Relaxed structures from a DFT study of an O vacancy near the interface of Al2O3 on Al0.25Ga0.75N(0001)

They can include metastable forms and reference structures, such as a clean host or a free molecule. Learned potentials proposed many of the starting structures, and made any amorphous part.

A periodic cell (Al142Ga112H8N150O157, charge +2), relaxed in HSE06:
569
Lattice="11.037 11.47 0 -11.92 11.47 0 -0.3357 -0.4538 23.5157" pbc="T T T"
N -8.435 12.365 0.022
N 3.054 12.375 0.029
N 5.146 14.661 0.045
N -3.615 5.502 0.096
N 0.795 10.091 0.059
N -6.356 14.676 0.051
N 2.103 15.463 0.099
N -0.961 16.267 0.137
N -4.079 16.973 0.056
N 0.356 21.571 0.066
N 0.357 1.682 0.222
N 2.512 3.979 0.182
N -0.511 4.792 0.156
N 4.734 6.32 0.248
N -4.567 8.6 0.204
N 6.919 8.607 0.18
N -7.538 9.343 0.249
N -0.087 13.157 0.211
N -3.199 13.885 0.19
N 8.305 13.877 0.18
N 4.271 17.77 0.21
N 1.742 7.085 0.308
N -1.438 7.851 0.345
N 3.949 9.351 0.255
N -2.372 10.93 0.337
N 9.11 10.925 0.314
N 6.097 11.646 0.322
N -5.393 11.651 0.334
N 1.297 18.556 0.275
N -1.876 19.317 0.313
Al -6.756 12.949 0.733
Al 4.743 12.936 0.745
Ga 1.73 13.66 0.741
Ga -4.586 15.206 0.698
Ga 6.933 15.195 0.715
Ga -0.983 3.004 0.791
Ga 4.306 4.489 0.777
Ga 1.24 5.259 0.847
Ga -1.889 6.006 0.839
Ga -4.936 6.772 0.795
Ga -8.917 10.637 0.765
Ga 2.561 10.627 0.769
Ga -0.531 11.342 0.811
Ga -9.741 13.645 0.758
Ga -1.447 14.481 0.775
Ga 3.881 15.949 0.775
Ga 0.792 16.731 0.805
Ga -2.354 17.478 0.807
Ga -5.375 18.247 0.788
Al 3.045 19.058 0.848
Ga -0.087 19.829 0.849
Ga -0.971 22.812 0.812
Al 3.494 7.584 0.866
Ga 0.361 8.349 0.862
Ga -2.817 9.101 0.912
Ga 8.666 9.097 0.89
Al 5.67 9.845 0.868
Al -5.824 9.851 0.869
Al -3.645 12.2 0.899
Al 7.849 12.191 0.89
N -0.964 2.973 2.735
N 4.308 4.502 2.745
N -4.959 6.801 2.744
N 6.525 6.808 2.747
N -8.933 10.674 2.727
N 2.547 10.677 2.722
N -6.758 12.874 2.681
N 4.728 12.873 2.676
N -9.774 13.638 2.731
N 1.709 13.646 2.704
N -1.408 14.445 2.72
N -4.531 15.207 2.697
N 6.954 15.2 2.699
N 3.872 15.964 2.726
N 2.954 19.036 2.733
N 1.236 5.309 2.793
N -1.867 6.017 2.784
N 3.396 7.574 2.752
N 0.391 8.312 2.802
N -2.76 9.094 2.826
N 8.721 9.095 2.808
N -5.827 9.897 2.754
N 5.657 9.899 2.752
N -0.534 11.374 2.753
N 10.94 11.373 2.755
N -3.684 12.159 2.773
N 7.798 12.156 2.765
N 0.801 16.775 2.754
N -2.313 17.488 2.761
N -0.053 19.78 2.789
Ga -7.618 9.372 3.349
Al -5.427 11.661 3.34
Al 6.06 11.657 3.343
Al -8.481 12.404 3.349
Al 2.998 12.407 3.339
Ga -6.291 14.675 3.326
Ga 5.195 14.671 3.329
Ga 2.106 15.452 3.349
Ga 0.362 1.695 3.372
Ga 2.547 3.978 3.361
Ga -0.529 4.751 3.403
Ga -3.649 5.509 3.369
Ga 4.752 6.292 3.359
Al 1.682 7.052 3.39
Ga -1.411 7.813 3.391
Ga -4.534 8.585 3.409
Ga 6.952 8.585 3.408
Ga 3.867 9.374 3.355
Ga 0.805 10.119 3.401
Ga -2.321 10.895 3.396
Ga 9.159 10.889 3.395
Ga -0.082 13.171 3.357
Ga 8.291 13.946 3.365
Ga -3.195 13.955 3.356
Ga -0.973 16.226 3.377
Ga -4.092 16.981 3.364
Ga 4.307 17.76 3.354
Al 1.237 18.52 3.37
Ga -1.856 19.281 3.377
Ga 0.361 21.588 3.396
N -5.405 11.651 5.242
N 6.074 11.652 5.242
N 0.306 1.721 5.329
N -2.704 2.477 5.322
N 2.538 3.978 5.317
N -3.672 5.546 5.32
N -6.688 6.316 5.31
N 4.789 6.319 5.323
N 1.663 7.038 5.289
N -1.445 7.84 5.34
N -7.644 9.387 5.301
N 3.837 9.39 5.305
N -10.659 10.127 5.342
N 0.824 10.127 5.346
N -2.31 10.841 5.348
N 9.166 10.839 5.347
N -8.519 12.368 5.268
N 2.961 12.371 5.253
N -0.131 13.194 5.312
N -3.144 13.951 5.317
N -6.282 14.689 5.29
N 5.2 14.688 5.282
N 2.1 15.45 5.297
N -0.995 16.182 5.337
N -4.113 17.018 5.319
N 1.22 18.508 5.269
N -1.89 19.311 5.33
N -0.557 4.708 5.359
N -4.496 8.563 5.36
N 6.985 8.566 5.36
Ga 2.091 2.194 5.95
Ga -4.068 3.736 5.922
Ga 4.313 4.512 5.897
Ga -1.879 6.03 5.925
Al -4.954 6.807 5.912
Al 6.526 6.811 5.911
Ga -8.054 7.582 5.91
Ga 3.424 7.586 5.924
Ga 0.346 8.327 5.94
Al -2.748 9.084 5.926
Al 8.73 9.086 5.93
Ga -5.852 9.871 5.909
Ga 5.629 9.872 5.913
Al -8.934 10.629 5.92
Al 2.55 10.636 5.92
Ga 7.839 12.15 5.924
Ga -3.64 12.153 5.915
Ga -6.747 12.903 5.899
Ga 4.732 12.903 5.899
Ga 1.653 13.666 5.937
Al -1.419 14.433 5.936
Ga -4.512 15.209 5.915
Ga 3.876 15.98 5.889
Ga 0.778 16.728 5.942
Ga -2.319 17.501 5.916
Ga -0.1 19.797 5.929
Ga -0.097 -0.085 5.959
Al -0.983 2.958 5.95
Ga 1.218 5.257 5.958
Ga -0.532 11.39 5.951
N 4.259 4.5 7.848
N -4.951 6.805 7.803
N 6.528 6.81 7.803
N -2.729 9.092 7.823
N 8.748 9.098 7.828
N -8.918 10.602 7.822
N 2.569 10.612 7.82
N -1.424 14.378 7.849
N 3.826 15.968 7.829
N -0.068 -0.055 7.917
N 2.051 2.228 7.937
N -0.995 2.904 7.861
N -4.048 3.705 7.878
N 1.239 5.227 7.94
N -1.867 6.015 7.867
N -8.05 7.62 7.865
N 3.422 7.624 7.885
N 0.349 8.31 7.892
N -5.897 9.877 7.861
N 5.58 9.878 7.862
N -0.497 11.418 7.908
N -3.64 12.176 7.878
N 7.835 12.173 7.883
N -6.759 12.918 7.855
N 4.717 12.922 7.85
N 1.616 13.701 7.915
N -4.491 15.174 7.875
N 0.806 16.701 7.919
N -2.306 17.484 7.861
N -0.099 19.784 7.879
Ga -6.728 6.296 8.412
Ga 4.754 6.305 8.415
Ga -4.521 8.617 8.427
Ga 6.957 8.623 8.434
Al -3.174 13.921 8.436
Ga -6.302 14.709 8.433
Ga 5.179 14.71 8.439
Al 0.312 1.686 8.526
Al -2.744 2.445 8.457
Al 2.557 3.977 8.482
Ga -0.586 4.715 8.5
Ga -3.639 5.525 8.469
Ga 1.671 7.045 8.525
Ga -1.421 7.792 8.503
Al -7.625 9.373 8.457
Al 3.854 9.383 8.466
Ga -10.68 10.091 8.522
Ga 0.814 10.092 8.514
Ga -2.284 10.882 8.467
Ga 9.184 10.885 8.495
Ga -5.42 11.66 8.493
Ga 6.052 11.664 8.495
Ga -8.524 12.385 8.485
Ga 2.954 12.396 8.496
Al -0.112 13.16 8.516
Al 2.127 15.445 8.463
Ga -1.014 16.193 8.488
Ga -4.081 16.999 8.459
Ga 1.233 18.527 8.498
Ga -1.866 19.264 8.501
N -2.731 2.459 10.344
N -6.716 6.273 10.338
N 4.765 6.286 10.342
N -3.147 13.942 10.324
N 2.625 3.985 10.413
N -3.664 5.541 10.427
N -4.543 8.694 10.366
N 6.931 8.704 10.372
N -7.627 9.406 10.356
N 3.851 9.421 10.37
N -2.261 10.872 10.409
N 9.2 10.881 10.445
N -6.33 14.745 10.386
N 5.154 14.748 10.382
N 2.204 15.457 10.373
N -4.111 17.005 10.417
N 0.278 1.677 10.477
N -0.637 4.684 10.469
N 1.684 7.005 10.522
N -1.41 7.758 10.457
N -10.642 10.041 10.49
N 0.864 10.039 10.475
N -5.456 11.672 10.47
N 6.005 11.678 10.457
N -8.544 12.349 10.459
N 2.927 12.37 10.469
N -0.139 13.149 10.469
N -1.046 16.169 10.463
N 1.247 18.503 10.475
N -1.863 19.227 10.453
Ga -4.082 3.721 10.912
Ga 1.185 5.177 10.926
Ga -4.981 6.865 10.938
Ga 6.508 6.874 10.949
Ga -4.516 15.183 10.874
Ga 0.79 16.676 10.871
Ga 2.073 2.2 10.982
Al -1.057 2.917 11.027
Al 4.36 4.574 10.967
Ga -7.989 7.592 10.967
Ga 3.49 7.607 10.966
Ga -2.732 9.104 10.973
Ga 8.742 9.105 10.998
Al -5.889 9.896 10.977
Al 5.59 9.916 10.982
Ga -3.623 12.149 11.012
Ga -6.798 12.976 11.008
Ga 4.68 12.99 11.019
Ga 1.642 13.707 11.027
Al -1.458 14.401 10.998
Al 3.926 16.03 10.987
Al -8.936 10.588 11.072
Al 2.551 10.615 11.091
Ga -0.499 11.278 11.118
Ga 7.822 12.149 11.061
Ga -0.107 19.723 11.143
Ga -1.94 6.014 11.177
Ga 0.342 8.266 11.15
Ga -11.995 11.279 11.164
Ga -2.379 17.478 11.165
H -3.496 12.178 12.544
H 7.824 12.149 12.601
O -4.881 7.314 12.713
O 6.638 7.361 12.714
O -6.156 9.86 12.72
O 5.341 9.935 12.739
O -4.595 14.789 12.734
O 0.713 16.468 12.703
O 0.895 4.898 12.757
O -7.608 7.465 12.776
O 3.904 7.544 12.769
O -2.421 8.961 12.801
O -1.517 14.44 12.836
O 6.892 14.894 12.758
O 4.238 16.2 12.776
O -7.2 16.261 12.751
O -2.84 20.423 12.819
O 1.855 2.285 12.909
O -1.116 2.904 12.876
O -0.222 10.667 12.902
O -8.912 10.76 12.868
O 2.586 10.836 12.907
O -7.185 13.527 12.851
O 4.313 13.489 12.857
O 1.455 13.921 12.942
O -2.896 17.562 13.011
O -0.705 22.198 12.98
O -2.416 6.158 13.061
O 0.254 7.891 13.07
O -0.197 19.343 13.06
Al -3.343 7.664 13.532
Al -6.224 14.928 13.482
Al 0.522 3.324 13.564
Al 5.252 14.863 13.633
Al 0.082 15.024 13.627
Al -3.728 19.103 13.563
Al -6.15 8.251 13.69
Al 5.375 8.314 13.673
Al -3.145 14.32 13.655
Al -2.765 2.909 13.808
Al 4.04 6.115 13.781
Al 0.834 6.363 13.786
Al -7.368 10.643 13.799
Al 4.157 10.755 13.809
Al 3.53 17.504 13.801
Al 0.377 17.824 13.786
Al -0.904 9.22 13.903
Al -8.625 13.54 13.924
Al -1.352 20.655 13.945
Al 2.879 13.661 13.964
Al -10.367 11.167 14.149
Al 1.103 11.206 14.101
O 2.437 5.979 14.506
O -3.394 12.762 14.537
O 8.212 12.771 14.627
O -0.807 16.76 14.59
O 6.98 8.606 14.749
O -6.387 11.792 14.743
O 1.955 17.622 14.664
Al -2.119 5.811 14.848
O -4.521 8.529 14.753
O -0.138 12.368 14.768
Al -2.575 17.149 14.807
O 0.406 0.938 14.944
O -0.318 5.709 14.901
O -6.356 6.728 14.909
O 5.168 6.837 14.875
O -7.247 9.251 14.866
O 4.191 9.321 14.868
O 5.033 11.892 14.85
O 3.756 14.929 14.922
O -8.27 14.982 14.868
O -2.019 10.262 15.013
O -8.82 12.079 14.957
O 2.573 12.257 15.027
O -3.023 15.384 14.997
O -2.293 19.081 14.976
O -2.348 4.03 15.083
O -1.987 7.75 15.076
O 9.471 10.227 15.104
Al -1.843 11.977 15.075
O 6.331 14.415 15.066
O 0.275 21.184 15.135
O 0.688 9.81 15.184
Al 9.709 11.947 15.19
O -5.729 14.852 15.168
O 0.971 3.458 15.314
O 0.448 14.795 15.348
Al -4.825 12.158 15.383
Al 6.566 12.564 15.433
O -4.341 17.38 15.542
O -3.899 5.864 15.613
Al 2.407 4.645 15.722
Al -3.35 9.402 15.805
Al 8.024 9.569 15.846
Al -4.982 7.225 16.034
Al 6.548 7.259 15.993
Al -3.961 4.16 16.21
Al -4.396 15.671 16.222
Al -7.383 12.136 16.308
Al -0.507 16.157 16.332
O -4.155 10.845 16.419
O 7.173 10.993 16.404
Al 3.982 12.335 16.372
Al 0.065 13.297 16.354
Al -7.082 15.08 16.426
Al 1.909 17.821 16.432
Al 0.514 1.911 16.537
Al -0.151 4.843 16.459
Al 4.388 9.288 16.542
Al -7.465 8.993 16.561
O -1.702 12.833 16.573
O -1.19 1.249 16.743
Al 3.886 15.32 16.658
O 2.034 19.575 16.72
O -2.137 17.123 16.759
Al 0.534 20.619 16.772
Al 0.467 10.105 16.899
O -5.602 12.766 16.861
O 0.312 17.561 16.896
Al -2.268 18.915 16.904
O 3.633 4.782 16.981
O 1.375 5.443 17.004
O -1.607 5.829 16.989
O -3.573 8.136 17.048
O 5.677 12.865 17.028
O -3.917 19.663 16.968
Al -1.885 7.589 17.053
O -7.903 13.621 17.129
O -6.214 7.896 17.229
O 5.333 8.002 17.206
O -7.497 10.629 17.28
O 3.948 10.76 17.313
O 3.297 13.761 17.317
O 5.492 15.876 17.258
O 2.826 16.599 17.328
O -1.118 20.24 17.291
O -0.911 9.057 17.388
O 0.727 11.894 17.377
O -5.783 15.874 17.396
O -0.254 3.37 17.468
O -0.475 14.757 17.528
O -2.953 3.753 17.67
O -3.305 15.165 17.654
Al -1.861 2.386 17.917
Al -4.678 11.747 17.909
Al 6.687 11.8 17.931
O -10.428 12.764 17.878
Al -2.23 13.823 17.911
O 1.536 9.705 18.328
Al 2.637 5.308 18.405
O -9.916 9.827 18.356
Al -2.376 5.249 18.619
O -3.356 12.573 18.622
O 8.039 12.595 18.623
Al -2.843 16.692 18.566
Al -8.516 13.792 18.8
O -2.21 18.531 18.813
Al 5 7.552 18.934
O 2.129 3.644 19.048
O -1.742 7.247 18.974
Al -6.428 7.599 18.968
Al -1.633 20.723 18.952
O 4.457 5.914 19.124
O 5.876 10.72 19.074
O -5.601 10.791 19.079
Al 1.073 11.292 19.132
Al -10.39 11.431 19.066
Al 3.102 13.786 19.115
Al -6.101 16.078 19.145
Al 5.514 16.072 19.074
O 1.605 6.616 19.234
O 3.705 8.757 19.155
Al -1.305 9.175 19.187
O 8.675 10.029 19.195
Al -7.425 10.604 19.21
Al 4.049 10.582 19.23
Al 2.479 16.711 19.246
O -1.075 22.424 19.162
Al 0.313 3.381 19.307
O -6.81 5.917 19.324
O -7.756 8.748 19.256
O -2.863 10.085 19.312
Al -0.136 14.856 19.346
O 1.726 14.979 19.255
O -0.915 2.087 19.441
O -0.778 4.888 19.428
O -0.64 10.867 19.38
O -8.549 12.042 19.433
O 2.821 12.011 19.362
O -1.224 13.454 19.417
O -1.232 16.297 19.413
O 1.245 18.035 19.364
Al 1.916 8.355 19.511
Al 1.48 19.853 19.522
O -3.905 5.158 19.608
Al -2.07 11.862 19.628
Al 9.402 11.885 19.553
O -7.062 14.608 19.569
O 4.549 14.669 19.625
O -4.378 16.594 19.605
Al 7.094 9.591 19.692
Al -0.64 18.036 19.656
Al -0.171 6.598 19.769
O 6.441 8.011 19.773
O -5.013 8.069 19.828
Al -4.45 9.68 19.786
O -0.348 19.887 19.916
O 0.127 8.443 20.057
O -10.352 11.145 21.005
O 3.954 10.559 21.145
O 1.174 11.112 21.05
O 0.556 3.521 21.186
O -7.532 10.553 21.168
O 0.107 15.023 21.213
O 2.629 16.494 21.159
O -9.459 8.605 21.337
O 2.081 8.591 21.328
O -2.644 12.036 21.329
O 8.867 12.005 21.283
O 6.321 13.449 21.281
O -5.211 13.509 21.282
O 2.996 13.657 21.318
O 2.944 5.097 21.424
O -8.544 13.694 21.433
Al -6.718 14.348 21.428
O -6.166 16.219 21.355
O -1.139 17.737 21.418
O -2.516 3.779 21.491
O -0.704 6.258 21.485
O -4.324 9.726 21.549
O 7.226 9.673 21.463
Al 4.888 14.356 21.535
O -2.967 15.239 21.479
O 5.387 16.184 21.476
Al -4.339 16.53 21.497
Al -3.861 5.069 21.581
O -3.491 6.868 21.63
O -6.684 7.574 21.599
O 4.805 7.573 21.575
O -1.53 9.187 21.597
Al 0.491 9.502 21.639
Al 2.722 11.84 21.621
Al -8.767 11.879 21.553
O -3.913 18.335 21.598
O -1.896 20.673 21.61
Al 0.021 21.019 21.635
Al 6.607 7.992 21.747
Al 1.805 15.026 21.737
Al 2.235 3.594 21.809
Al -0.853 4.441 21.779
Al -4.884 8.017 21.783
Al -3.602 13.537 21.823
Al 7.938 13.513 21.808
Al -1.329 15.936 21.759
Al 4.396 5.829 21.884
Al -7.837 8.946 21.899
Al 3.676 8.932 21.912
Al 4.031 17.297 21.862
Al -1.877 7.457 22.041
Al -2.777 10.412 22.035
Al 8.737 10.394 22.009
Al -2.298 18.932 22.002
H 0.023 1.215 22.719
H -0.438 12.685 22.708
H 1.418 6.609 22.804
H -5.693 11.178 22.826
H 5.805 11.18 22.815
H 0.931 18.132 22.772
